Relaxed structures from a DFT study of interstitial O at the coincidence interface of Al3Sc(111) with Ti-terminated TiN(111)

They can include metastable forms and reference structures, such as a clean host or a free molecule. Learned potentials proposed many of the starting structures, and made any amorphous part.

A periodic cell (Al54N36OSc18Ti48), relaxed in r2SCAN with the first 36 atoms held:
157
Lattice="8.6688 5.0049 0 -8.6688 5.0049 0 0 0 23.9776" pbc="T T T"
N -1.446 0.846 19.349
N 1.444 0.838 19.344
N -2.883 3.336 19.349
N -0.008 3.336 19.349
N 2.896 3.336 19.349
N 5.771 3.336 19.349
N -1.446 5.843 19.344
N 4.334 5.843 19.344
N -4.335 5.851 19.349
N 1.444 5.851 19.349
N 0.007 8.341 19.349
N 2.882 8.341 19.349
Ti 0.006 0.008 20.512
Ti 1.444 2.498 20.512
Ti -5.787 5.013 20.512
Ti -2.884 5.012 20.512
Ti -0.008 5.012 20.512
Ti 2.896 5.012 20.512
Ti 5.772 5.012 20.512
Ti -1.446 7.503 20.512
Ti 4.334 7.503 20.512
Ti -1.446 2.506 20.576
Ti 4.334 2.506 20.576
Ti 1.444 7.511 20.576
Al 0.046 1.645 22.808
Al 2.842 1.645 22.808
Al -7.225 4.228 22.808
Al -1.446 4.228 22.808
Al 4.334 4.228 22.808
Al -2.844 6.65 22.808
Al -0.047 6.65 22.808
Al 5.732 6.65 22.808
Al 2.936 6.65 22.808
Sc -4.335 4.174 23
Sc 1.444 4.174 23
Sc 7.223 4.174 23
Al 0.017 0.015 1.294
Sc -1.445 2.506 1.276
Al 1.444 2.482 1.292
Sc 4.334 2.505 1.277
Al -5.798 5.019 1.293
Al -2.872 5.02 1.293
Al -0.019 5.019 1.293
Al 2.907 5.02 1.293
Al 5.76 5.019 1.293
Al -1.446 7.487 1.292
Sc 1.444 7.51 1.277
Al 4.333 7.487 1.292
Sc 1.443 0.838 3.642
Sc -1.446 5.843 3.643
Sc 4.332 5.843 3.643
Al -1.447 0.845 3.66
Al -2.887 3.338 3.661
Al -0.006 3.339 3.66
Al 2.893 3.338 3.661
Al 5.773 3.338 3.658
Al -4.336 5.849 3.661
Al 1.443 5.849 3.661
Al 0.003 8.343 3.661
Al 2.883 8.344 3.66
Al -2.89 1.676 6.016
Al -0.011 1.676 6.013
Al 2.889 1.675 6.014
Sc -4.34 4.177 6.038
Al -1.447 4.168 6.016
Sc 1.441 4.176 6.037
Al 4.332 4.171 6.009
Sc 7.221 4.177 6.032
Al -2.897 6.682 6.01
Al 0.001 6.681 6.015
Al 2.879 6.684 6.015
Al 1.44 9.174 6.012
Al -4.34 2.535 8.389
Sc -1.448 2.502 8.4
Al 1.441 2.539 8.399
Sc 4.339 2.514 8.381
Al -5.76 4.999 8.397
Al -2.89 5.001 8.366
Al 0.015 4.998 8.388
Al 2.88 5.019 8.365
Al 5.794 5.001 8.385
Al 8.643 4.999 8.372
Al -1.448 7.539 8.387
Sc 1.435 7.52 8.4
Sc 1.413 0.825 10.64
Sc -1.455 5.842 10.661
Sc 4.325 5.842 10.661
Al 2.857 3.407 10.784
Al -4.298 5.789 10.785
Al -5.732 3.353 10.852
Al -2.93 3.354 10.863
Al 0.031 3.382 10.852
Al 5.795 3.354 10.857
Al 1.433 5.809 10.864
Al 7.205 5.783 10.863
Al -0.065 8.365 10.864
O 2.929 1.7 11.826
Ti -1.44 2.505 13.102
Ti 1.47 2.499 13.148
Ti 4.328 2.504 13.147
Ti -5.775 5.038 13.149
Ti 1.444 7.521 13.103
Ti -4.341 2.519 13.168
Ti -2.902 5.004 13.16
Ti 0.005 4.999 13.167
Ti 2.878 5.004 13.161
Ti 5.78 5 13.171
Ti 8.66 5.006 13.172
Ti -1.453 7.519 13.171
N -2.886 1.678 14.323
N -0.002 1.677 14.331
N -7.223 4.173 14.33
N -4.34 4.176 14.338
N -1.447 4.163 14.321
N 1.442 4.171 14.338
N 4.33 4.169 14.341
N 7.221 4.175 14.331
N -2.897 6.679 14.341
N 0.006 6.68 14.323
N 2.876 6.683 14.321
N 2.897 1.678 14.405
Ti 1.435 0.833 15.573
Ti -5.78 3.341 15.56
Ti -2.885 3.34 15.56
Ti -0.001 3.34 15.561
Ti 5.784 3.344 15.575
Ti 2.883 3.357 15.58
Ti -4.323 5.83 15.579
Ti -1.442 5.837 15.554
Ti 1.446 5.848 15.559
Ti 4.33 5.848 15.555
Ti 7.217 5.837 15.559
Ti -0.01 8.343 15.56
N -0.003 0.003 16.84
N -4.336 2.51 16.838
N -1.445 2.506 16.838
N 1.441 2.507 16.842
N 4.335 2.508 16.845
N -5.781 5.007 16.842
N -2.888 5.007 16.843
N 0.002 5.008 16.838
N 2.888 5.013 16.843
N 5.778 5.01 16.841
N -1.445 7.511 16.841
N 1.444 7.513 16.839
Ti -2.893 1.672 18.115
Ti 0 1.674 18.118
Ti 2.886 1.671 18.118
Ti -7.224 4.175 18.119
Ti -4.337 4.175 18.122
Ti -1.449 4.178 18.117
Ti 1.443 4.175 18.121
Ti 4.335 4.178 18.12
Ti 7.226 4.177 18.122
Ti -2.886 6.677 18.119
Ti -0.004 6.676 18.115
Ti 2.89 6.674 18.116

A periodic cell (Al54N36OSc18Ti48), relaxed in r2SCAN with the first 36 atoms held:
157
Lattice="8.6688 5.0049 0 -8.6688 5.0049 0 0 0 23.9776" pbc="T T T"
N -1.446 0.846 19.349
N 1.444 0.838 19.344
N -2.883 3.336 19.349
N -0.008 3.336 19.349
N 2.896 3.336 19.349
N 5.771 3.336 19.349
N -1.446 5.843 19.344
N 4.334 5.843 19.344
N -4.335 5.851 19.349
N 1.444 5.851 19.349
N 0.007 8.341 19.349
N 2.882 8.341 19.349
Ti 0.006 0.008 20.512
Ti 1.444 2.498 20.512
Ti -5.787 5.013 20.512
Ti -2.884 5.012 20.512
Ti -0.008 5.012 20.512
Ti 2.896 5.012 20.512
Ti 5.772 5.012 20.512
Ti -1.446 7.503 20.512
Ti 4.334 7.503 20.512
Ti -1.446 2.506 20.576
Ti 4.334 2.506 20.576
Ti 1.444 7.511 20.576
Al 0.046 1.645 22.808
Al 2.842 1.645 22.808
Al -7.225 4.228 22.808
Al -1.446 4.228 22.808
Al 4.334 4.228 22.808
Al -2.844 6.65 22.808
Al -0.047 6.65 22.808
Al 5.732 6.65 22.808
Al 2.936 6.65 22.808
Sc -4.335 4.174 23
Sc 1.444 4.174 23
Sc 7.223 4.174 23
Al 0.018 0.015 1.282
Sc -1.444 2.506 1.268
Al 1.444 2.482 1.282
Sc 4.334 2.505 1.268
Al -5.798 5.019 1.283
Al -2.87 5.021 1.285
Al -0.019 5.021 1.285
Al 2.908 5.021 1.285
Al 5.76 5.02 1.286
Al -1.446 7.486 1.285
Sc 1.445 7.511 1.268
Al 4.334 7.486 1.285
Al -1.447 0.844 3.642
Sc 1.444 0.838 3.621
Al -2.883 3.336 3.644
Al -0.006 3.339 3.643
Al 2.893 3.339 3.643
Al 5.77 3.337 3.644
Al -4.335 5.849 3.642
Sc -1.446 5.843 3.633
Sc 4.334 5.844 3.634
Al 1.444 5.853 3.644
Al 0.003 8.343 3.643
Al 2.884 8.343 3.643
Al -2.882 1.673 6.001
Al -0.007 1.677 5.983
Al 2.894 1.677 5.983
Sc -4.322 4.169 5.999
Al -1.441 4.169 6.002
Sc 1.443 4.193 6
Al 4.328 4.169 6.003
Sc 7.208 4.169 6
Al -2.901 6.678 6.002
Al 0.002 6.687 6.002
Al 2.884 6.687 6.002
Al 1.443 9.175 5.983
Al 1.442 2.571 8.289
Al -5.73 4.982 8.289
Al 8.614 4.981 8.289
Al -4.331 2.527 8.369
Sc -1.443 2.507 8.386
Sc 4.327 2.507 8.387
Al -2.902 4.998 8.368
Al 0.013 5.009 8.367
Al 2.871 5.008 8.369
Al 5.786 5 8.367
Al -1.453 7.531 8.369
Sc 1.442 7.52 8.387
Sc 1.442 0.841 10.43
Sc -1.447 5.846 10.651
Sc 4.332 5.846 10.652
Al -5.73 3.342 10.839
Al 0.022 3.387 10.84
Al 2.863 3.387 10.839
Al -4.311 5.803 10.839
Al 7.196 5.804 10.839
Al -0.053 8.347 10.839
Al -2.937 3.369 10.853
Al 5.823 3.37 10.854
Al 1.442 5.793 10.852
O 1.443 0.838 12.327
Ti -1.467 2.52 13.122
Ti 4.354 2.52 13.121
Ti 1.443 7.488 13.122
Ti -4.334 2.517 13.166
Ti 1.444 2.552 13.157
Ti -5.743 4.989 13.158
Ti -2.897 5.005 13.166
Ti 0.007 5.007 13.166
Ti 2.879 5.007 13.166
Ti 5.785 5.005 13.166
Ti 8.63 4.988 13.157
Ti -1.448 7.522 13.166
N -2.886 1.672 14.336
N -0.019 1.683 14.348
N 2.906 1.683 14.348
N -1.442 4.173 14.336
N 4.329 4.173 14.335
N -2.896 6.676 14.336
N 0 6.683 14.336
N 2.888 6.683 14.336
N 1.443 9.161 14.347
N -4.318 4.165 14.358
N 1.444 4.196 14.358
N 7.205 4.165 14.358
Ti 1.444 0.838 15.569
Ti -5.768 3.338 15.572
Ti -2.887 3.339 15.569
Ti 5.775 3.338 15.568
Ti 0.003 3.353 15.571
Ti 2.885 3.353 15.572
Ti -4.327 5.834 15.571
Ti -1.446 5.843 15.561
Ti 1.444 5.848 15.568
Ti 4.334 5.843 15.561
Ti 7.215 5.834 15.571
Ti -0.014 8.343 15.572
N -0.002 0.004 16.843
N -4.333 2.504 16.847
N -1.442 2.505 16.846
N 1.444 2.508 16.843
N 4.329 2.505 16.846
N -5.779 5.009 16.843
N -2.887 5.008 16.847
N -0.002 5.012 16.847
N 2.889 5.012 16.847
N 5.775 5.008 16.847
N -1.448 7.509 16.847
N 1.444 7.516 16.846
Ti -2.893 1.672 18.119
Ti 0.001 1.672 18.118
Ti 2.886 1.672 18.119
Ti -7.225 4.177 18.119
Ti -4.336 4.176 18.123
Ti -1.447 4.177 18.119
Ti 1.443 4.175 18.123
Ti 4.334 4.177 18.119
Ti 7.224 4.176 18.123
Ti -2.889 6.678 18.118
Ti -0.003 6.676 18.118
Ti 2.89 6.676 18.118

A periodic cell (Al54N36OSc18Ti48), relaxed in r2SCAN with the first 36 atoms held:
157
Lattice="8.6688 5.0049 0 -8.6688 5.0049 0 0 0 23.9776" pbc="T T T"
N -1.446 0.846 19.349
N 1.444 0.838 19.344
N -2.883 3.336 19.349
N -0.008 3.336 19.349
N 2.896 3.336 19.349
N 5.771 3.336 19.349
N -1.446 5.843 19.344
N 4.334 5.843 19.344
N -4.335 5.851 19.349
N 1.444 5.851 19.349
N 0.007 8.341 19.349
N 2.882 8.341 19.349
Ti 0.006 0.008 20.512
Ti 1.444 2.498 20.512
Ti -5.787 5.013 20.512
Ti -2.884 5.012 20.512
Ti -0.008 5.012 20.512
Ti 2.896 5.012 20.512
Ti 5.772 5.012 20.512
Ti -1.446 7.503 20.512
Ti 4.334 7.503 20.512
Ti -1.446 2.506 20.576
Ti 4.334 2.506 20.576
Ti 1.444 7.511 20.576
Al 0.046 1.645 22.808
Al 2.842 1.645 22.808
Al -7.225 4.228 22.808
Al -1.446 4.228 22.808
Al 4.334 4.228 22.808
Al -2.844 6.65 22.808
Al -0.047 6.65 22.808
Al 5.732 6.65 22.808
Al 2.936 6.65 22.808
Sc -4.335 4.174 23
Sc 1.444 4.174 23
Sc 7.223 4.174 23
Al 0.021 0.011 1.29
Sc -1.441 2.504 1.273
Al 1.45 2.482 1.289
Al -5.792 5.017 1.286
Al -2.865 5.018 1.292
Al -0.015 5.02 1.29
Al 2.912 5.016 1.294
Al 5.762 5.017 1.29
Sc -4.33 7.507 1.278
Al -1.439 7.487 1.293
Sc 1.451 7.509 1.278
Al 4.34 7.484 1.292
Al -1.434 0.835 3.648
Al 0.009 3.334 3.649
Sc -7.204 5.831 3.63
Sc -1.433 5.84 3.645
Sc 4.343 5.835 3.646
Al -5.77 3.331 3.657
Al -2.865 3.328 3.661
Al 2.906 3.328 3.667
Al -4.321 5.841 3.657
Al 1.454 5.844 3.658
Al -2.885 8.338 3.658
Al 0.019 8.339 3.666
Al -0.019 1.684 5.923
Al -2.876 1.666 6.024
Al -7.208 4.192 6.042
Sc -4.313 4.163 6.018
Al -1.431 4.169 6.024
Sc 1.456 4.18 6.036
Al 4.342 4.157 6.022
Al -5.785 6.656 6.042
Al -2.896 6.672 6.012
Al 0.019 6.68 6.023
Al 2.892 6.686 6.012
Sc -1.443 9.169 6.035
Al -4.308 2.513 8.383
Sc -1.437 2.502 8.41
Al 1.572 2.653 8.381
Al -5.655 4.937 8.396
Al -2.88 4.985 8.382
Al 0.053 4.986 8.424
Al 2.919 5.036 8.384
Al 5.827 4.976 8.424
Sc -4.307 7.501 8.416
Al -1.454 7.475 8.384
Sc 1.47 7.493 8.417
Al -0.061 9.831 8.38
O 0.35 1.471 8.994
Sc -7.202 5.831 10.663
Sc -1.448 5.847 10.678
Sc 4.331 5.844 10.678
Al -5.723 3.358 10.877
Al -2.922 3.36 10.856
Al 2.84 3.378 10.863
Al 5.806 3.352 10.879
Al -4.321 5.787 10.877
Al 1.448 5.815 10.878
Al -0.057 8.37 10.863
Al 0.059 3.467 10.969
Al 7.143 5.731 10.968
Ti -1.45 2.509 13.104
Ti 4.323 2.503 13.111
Ti 1.442 7.523 13.11
Ti -0.006 0.005 13.171
Ti -4.335 2.512 13.167
Ti 1.441 2.511 13.171
Ti -5.779 5.009 13.161
Ti -2.895 5.007 13.166
Ti 0.002 5.024 13.197
Ti 2.871 5.003 13.166
Ti 5.767 5 13.196
Ti -1.448 7.531 13.166
N -2.886 1.678 14.336
N -0.011 1.679 14.334
N 2.893 1.677 14.337
N -4.337 4.176 14.332
N -1.448 4.169 14.336
N 1.439 4.175 14.344
N 4.32 4.163 14.338
N 7.221 4.18 14.343
N -2.9 6.683 14.333
N 0.003 6.695 14.338
N 2.879 6.683 14.333
N 1.442 9.174 14.337
Ti -1.447 0.839 15.567
Ti 1.442 0.839 15.562
Ti -5.778 3.344 15.562
Ti -2.894 3.342 15.565
Ti -0.003 3.342 15.567
Ti 2.884 3.344 15.566
Ti 5.776 3.341 15.569
Ti -4.337 5.839 15.562
Ti -1.449 5.846 15.564
Ti 1.442 5.845 15.568
Ti 4.33 5.843 15.564
Ti -0.007 8.348 15.566
N -0.003 0.006 16.843
N -4.337 2.508 16.841
N -1.448 2.508 16.843
N 1.441 2.507 16.843
N 4.332 2.506 16.842
N -5.781 5.01 16.841
N -2.892 5.01 16.841
N -0.002 5.011 16.843
N 2.886 5.009 16.843
N 5.776 5.009 16.843
N -1.447 7.513 16.843
N 1.443 7.514 16.843
Ti -2.893 1.672 18.119
Ti 0 1.673 18.119
Ti 2.886 1.671 18.118
Ti -7.225 4.178 18.118
Ti -4.336 4.176 18.122
Ti -1.447 4.178 18.119
Ti 1.442 4.176 18.122
Ti 4.332 4.178 18.12
Ti 7.222 4.176 18.122
Ti -2.889 6.677 18.118
Ti -0.004 6.678 18.12
Ti 2.89 6.677 18.118

A periodic cell (Al54N36OSc18Ti48), relaxed in r2SCAN with the first 36 atoms held:
157
Lattice="8.6688 5.0049 0 -8.6688 5.0049 0 0 0 23.9776" pbc="T T T"
N -1.446 0.846 19.349
N 1.444 0.838 19.344
N -2.883 3.336 19.349
N -0.008 3.336 19.349
N 2.896 3.336 19.349
N 5.771 3.336 19.349
N -1.446 5.843 19.344
N 4.334 5.843 19.344
N -4.335 5.851 19.349
N 1.444 5.851 19.349
N 0.007 8.341 19.349
N 2.882 8.341 19.349
Ti 0.006 0.008 20.512
Ti 1.444 2.498 20.512
Ti -5.787 5.013 20.512
Ti -2.884 5.012 20.512
Ti -0.008 5.012 20.512
Ti 2.896 5.012 20.512
Ti 5.772 5.012 20.512
Ti -1.446 7.503 20.512
Ti 4.334 7.503 20.512
Ti -1.446 2.506 20.576
Ti 4.334 2.506 20.576
Ti 1.444 7.511 20.576
Al 0.046 1.645 22.808
Al 2.842 1.645 22.808
Al -7.225 4.228 22.808
Al -1.446 4.228 22.808
Al 4.334 4.228 22.808
Al -2.844 6.65 22.808
Al -0.047 6.65 22.808
Al 5.732 6.65 22.808
Al 2.936 6.65 22.808
Sc -4.335 4.174 23
Sc 1.444 4.174 23
Sc 7.223 4.174 23
Sc -1.444 2.5 1.275
Al 1.445 2.478 1.287
Al -8.651 5.014 1.288
Al -5.797 5.013 1.288
Al -2.869 5.015 1.291
Al -0.02 5.017 1.29
Al 2.91 5.018 1.289
Al 5.759 5.015 1.291
Sc -4.334 7.505 1.275
Al -1.445 7.484 1.293
Sc 1.445 7.506 1.274
Al 4.334 7.484 1.292
Sc -7.225 5.83 3.627
Sc -1.444 5.835 3.644
Sc 4.332 5.834 3.644
Al -2.885 3.329 3.658
Al -0.005 3.329 3.654
Al 2.893 3.329 3.653
Al -4.334 5.834 3.651
Al 1.444 5.841 3.652
Al 7.222 5.834 3.651
Al -2.896 8.334 3.658
Al 0.005 8.334 3.66
Al 2.883 8.334 3.66
Al -0.012 1.663 5.985
Sc -4.332 4.164 6.03
Al -1.445 4.168 6.02
Sc 1.443 4.175 6.011
Al 4.331 4.168 6.019
Al -5.77 6.668 5.984
Al -2.896 6.67 6.01
Al 0.007 6.674 6.016
Al 2.879 6.675 6.017
Al 5.782 6.67 6.009
Sc -1.45 9.168 6.03
Al 1.443 9.173 6.015
Al 1.443 2.434 8.239
Al -4.343 2.51 8.378
Sc -1.468 2.493 8.382
Al -5.749 4.986 8.377
Al -2.907 4.993 8.385
Al 0.019 4.96 8.406
Al 2.865 4.959 8.408
Al 5.791 4.994 8.384
Al 8.632 4.985 8.379
Sc -4.317 7.498 8.382
Al -1.442 7.515 8.378
Sc 1.441 7.497 8.414
Sc -7.226 5.757 10.645
Sc -1.454 5.871 10.668
Sc 4.339 5.87 10.668
Al -5.729 3.352 10.871
Al -2.978 3.38 10.872
Al -0.188 3.42 10.869
Al 3.072 3.419 10.867
Al -4.335 5.809 10.885
Al 1.442 5.811 10.888
Al 7.22 5.81 10.885
Al -2.805 8.386 10.873
Al -0.055 8.357 10.871
O 1.442 2.728 11.005
Ti -1.475 2.506 13.142
Ti 1.444 2.515 13.104
Ti -4.308 7.511 13.142
Ti 1.443 7.534 13.112
Ti -0.012 0.009 13.169
Ti -4.338 2.519 13.173
Ti -5.77 5.014 13.169
Ti -2.892 5.006 13.173
Ti -0.005 5.019 13.183
Ti 2.893 5.019 13.183
Ti 5.779 5.007 13.174
Ti -1.443 7.524 13.173
N -2.893 1.675 14.346
N 0 1.684 14.332
N 2.887 1.684 14.331
N -7.225 4.175 14.332
N -4.334 4.179 14.343
N -1.446 4.168 14.342
N 1.444 4.169 14.319
N 4.333 4.168 14.341
N 7.222 4.179 14.342
N -2.889 6.68 14.346
N 0.008 6.689 14.339
N 2.88 6.688 14.34
Ti -1.448 0.835 15.568
Ti 1.444 0.842 15.554
Ti -5.778 3.343 15.566
Ti -2.894 3.346 15.574
Ti 0.008 3.343 15.558
Ti 2.88 3.342 15.558
Ti 5.782 3.346 15.573
Ti -4.332 5.84 15.568
Ti -1.447 5.844 15.565
Ti 1.444 5.844 15.564
Ti 4.335 5.844 15.565
Ti -0.003 8.348 15.567
N 0 0.006 16.841
N -4.337 2.509 16.846
N -1.445 2.508 16.842
N 1.444 2.507 16.841
N 4.333 2.508 16.842
N -5.781 5.011 16.841
N -2.891 5.011 16.846
N 0.001 5.009 16.842
N 2.887 5.009 16.842
N 5.779 5.011 16.846
N -1.444 7.514 16.846
N 1.444 7.513 16.842
Ti -2.893 1.672 18.12
Ti 0.002 1.674 18.116
Ti 2.886 1.673 18.117
Ti -7.225 4.178 18.119
Ti -4.336 4.177 18.123
Ti -1.446 4.178 18.119
Ti 1.443 4.175 18.121
Ti 4.333 4.178 18.119
Ti 7.223 4.177 18.123
Ti -2.888 6.677 18.12
Ti -0.002 6.677 18.119
Ti 2.89 6.677 18.119

A periodic cell (Al54N36OSc18Ti48), relaxed in r2SCAN with the first 36 atoms held:
157
Lattice="8.6688 5.0049 0 -8.6688 5.0049 0 0 0 23.9776" pbc="T T T"
N -1.446 0.846 19.349
N 1.444 0.838 19.344
N -2.883 3.336 19.349
N -0.008 3.336 19.349
N 2.896 3.336 19.349
N 5.771 3.336 19.349
N -1.446 5.843 19.344
N 4.334 5.843 19.344
N -4.335 5.851 19.349
N 1.444 5.851 19.349
N 0.007 8.341 19.349
N 2.882 8.341 19.349
Ti 0.006 0.008 20.512
Ti 1.444 2.498 20.512
Ti -5.787 5.013 20.512
Ti -2.884 5.012 20.512
Ti -0.008 5.012 20.512
Ti 2.896 5.012 20.512
Ti 5.772 5.012 20.512
Ti -1.446 7.503 20.512
Ti 4.334 7.503 20.512
Ti -1.446 2.506 20.576
Ti 4.334 2.506 20.576
Ti 1.444 7.511 20.576
Al 0.046 1.645 22.808
Al 2.842 1.645 22.808
Al -7.225 4.228 22.808
Al -1.446 4.228 22.808
Al 4.334 4.228 22.808
Al -2.844 6.65 22.808
Al -0.047 6.65 22.808
Al 5.732 6.65 22.808
Al 2.936 6.65 22.808
Sc -4.335 4.174 23
Sc 1.444 4.174 23
Sc 7.223 4.174 23
Al 0.018 0.014 1.292
Sc -1.443 2.505 1.274
Al 1.445 2.482 1.29
Sc 4.336 2.505 1.274
Al -5.797 5.018 1.292
Al -2.871 5.019 1.29
Al -0.017 5.019 1.292
Al 2.907 5.019 1.292
Al 5.761 5.019 1.291
Al -1.444 7.487 1.291
Sc 1.445 7.511 1.276
Al 4.335 7.487 1.291
Sc 1.445 0.836 3.639
Sc -1.443 5.843 3.639
Sc 4.332 5.843 3.638
Al -1.446 0.839 3.661
Al -2.887 3.337 3.655
Al -0.003 3.338 3.655
Al 2.894 3.339 3.656
Al 5.777 3.339 3.662
Al -4.334 5.847 3.654
Al 1.444 5.85 3.658
Al 0.002 8.344 3.663
Al 2.882 8.341 3.658
Al -2.883 1.68 6.005
Al 0.001 1.676 6.007
Al 2.889 1.669 6.001
Sc -4.338 4.172 6.029
Al -1.442 4.177 6.001
Sc 1.446 4.179 6.029
Al 4.33 4.164 6.005
Al -2.891 6.674 6.007
Al 0.006 6.687 6.015
Al 2.886 6.679 6.018
Al 1.439 9.17 6.015
Sc 7.216 4.18 6.052
Al -0.004 0.023 8.383
Al -4.312 2.525 8.38
Al 1.455 2.529 8.37
Sc -1.413 2.556 8.359
Al -5.768 4.991 8.372
Al -2.901 4.99 8.369
Al 0.021 5.008 8.372
Al 2.888 4.982 8.379
Al 5.764 5.014 8.393
Sc -4.36 7.46 8.359
Al -1.464 7.509 8.384
Sc 1.442 7.514 8.415
O 5.999 4.885 10.304
Sc -7.191 5.844 10.65
Sc -1.427 5.816 10.651
Sc 4.244 5.897 10.664
Al -1.288 0.912 10.901
Al -5.745 3.385 10.874
Al -2.921 3.356 10.862
Al 0.065 3.385 10.861
Al 2.861 3.361 10.862
Al -4.339 5.766 10.86
Al 1.425 5.793 10.874
Al -2.874 8.177 10.9
Al -0.02 8.358 10.885
Ti -1.448 2.518 13.125
Ti 4.323 2.504 13.124
Ti 1.457 7.505 13.116
Ti -4.326 2.509 13.168
Ti 1.438 2.51 13.163
Ti -5.775 5.004 13.171
Ti -2.896 5.014 13.163
Ti 0.006 5.008 13.171
Ti 2.892 5 13.168
Ti 5.781 5.008 13.197
Ti 8.652 5.004 13.166
Ti -1.449 7.529 13.166
N -2.884 1.676 14.348
N -0.01 1.676 14.335
N 2.888 1.674 14.335
N -4.333 4.177 14.334
N -1.447 4.175 14.335
N 1.443 4.173 14.334
N 4.334 4.168 14.347
N 7.22 4.177 14.35
N -2.897 6.684 14.334
N 0.007 6.683 14.331
N 2.885 6.68 14.335
N 1.444 9.171 14.33
Ti -1.445 0.838 15.57
Ti 1.443 0.837 15.557
Ti -5.778 3.344 15.563
Ti -2.894 3.344 15.568
Ti 0.002 3.343 15.565
Ti 2.884 3.342 15.568
Ti 5.779 3.34 15.571
Ti -4.335 5.839 15.564
Ti -1.446 5.843 15.557
Ti 1.443 5.84 15.563
Ti 4.331 5.844 15.567
Ti 0.001 8.344 15.565
N 0 0.003 16.842
N -4.335 2.508 16.843
N -1.445 2.508 16.843
N 1.442 2.506 16.842
N 4.332 2.506 16.843
N -5.78 5.008 16.841
N -2.891 5.011 16.842
N 0 5.01 16.841
N 2.887 5.008 16.843
N 5.778 5.009 16.846
N -1.445 7.512 16.842
N 1.444 7.511 16.84
Ti -2.892 1.672 18.12
Ti 0.001 1.672 18.118
Ti 2.886 1.671 18.118
Ti -7.225 4.177 18.119
Ti -4.336 4.176 18.122
Ti -1.445 4.178 18.118
Ti 1.443 4.175 18.122
Ti 4.333 4.177 18.12
Ti 7.223 4.175 18.123
Ti -2.889 6.677 18.118
Ti -0.003 6.676 18.118
Ti 2.89 6.677 18.118
